Relaxed point defects in Si3N4 (P63/m)

Each is one defect in a periodic cell, named by the atoms that it adds and removes. Nearby atoms may have rearranged, and its site needn't be the most stable one. Unless it was free, the lattice is the bulk crystal's, which may come from another functional.

One interstitial Mg atom (MgN48Si36), relaxed in r2SCAN with the lattice free:
85
Lattice="3.8301 -6.5626 -5.8231 -7.6651 -0.0159 -5.8084 3.85 6.5654 -5.8132" pbc="T T T"
N -1.372 -1.958 -15.269
N 2.426 -0.195 -15.267
N -1.001 2.128 -15.265
Si -2.199 -1.52 -13.805
Si 2.449 -1.104 -13.8
Si -0.188 2.633 -13.818
Si 0.224 -2.637 -12.363
N 2.446 -0.147 -12.356
Si 2.293 1.629 -12.352
N -0.989 2.14 -12.353
N -1.36 -1.949 -12.349
Si -2.395 1.14 -12.349
N -2.437 -4.598 -10.91
Si -4.04 -3.922 -10.906
N -3.795 -2.203 -10.901
N 1.051 -2.159 -10.927
N 3.843 -2.18 -10.915
Si -2.2 -1.532 -10.882
Si 5.438 -1.48 -10.91
Si 2.454 -1.125 -10.923
N -2.394 0.199 -10.887
N 5.234 0.238 -10.918
N 1.386 1.939 -10.871
Si -0.196 2.636 -10.895
N -2.816 4.424 -10.891
Si -1.397 5.415 -10.885
N -0.05 4.354 -10.845
Si -1.593 -5.038 -9.456
N 0.013 -4.393 -9.497
Si 0.262 -2.686 -9.457
Si 5.229 1.168 -9.455
N -1.355 -1.979 -9.422
N -5.213 -0.203 -9.443
N 2.453 -0.209 -9.448
Si -2.436 1.139 -9.434
Si 2.247 1.505 -9.446
N -1.015 2.148 -9.427
N -3.816 2.192 -9.441
N 3.829 2.195 -9.406
Si -3.61 3.915 -9.44
N 2.439 4.591 -9.441
N 1.196 -2.312 -8.082
N -2.445 -4.606 -8.015
Si 3.628 -3.916 -8.003
N -3.881 -2.21 -8.03
N 3.896 -2.205 -8.004
Si -2.271 -1.591 -7.975
Si -5.24 -1.159 -7.993
Si 2.512 -1.2 -8.027
N -2.401 0.176 -7.97
N 5.261 0.216 -7.996
N 1.356 1.896 -7.953
Si -0.213 2.726 -8.007
N -2.779 4.408 -7.99
N 0.015 4.411 -7.972
Si 1.623 5.086 -7.988
Mg 0.107 0.199 -6.886
Si 0.164 -2.329 -6.565
N 2.464 -0.198 -6.555
N -3.84 2.206 -6.551
Si 1.349 -5.322 -6.549
N 2.838 -4.418 -6.55
N 0.014 -4.245 -6.545
N -1.644 -2.26 -6.512
N -5.235 -0.209 -6.534
Si -2.509 1.141 -6.527
Si -5.439 1.515 -6.537
Si 2.346 1.56 -6.529
N -0.996 2.102 -6.547
N 3.899 2.227 -6.533
Si 4.055 3.955 -6.536
N 2.445 4.601 -6.535
Si -2.3 -1.58 -5.08
Si 2.476 -1.171 -5.068
N -2.421 0.173 -5.096
N 1.41 1.948 -5.112
Si -0.186 2.675 -5.076
N 1.102 -2.211 -5.022
N -0.982 2.117 -3.654
Si 0.208 -2.654 -3.635
Si -2.429 1.142 -3.638
Si 2.254 1.523 -3.629
N 0.993 -2.118 -2.172
N -2.421 0.235 -2.168
N 1.403 1.966 -2.19
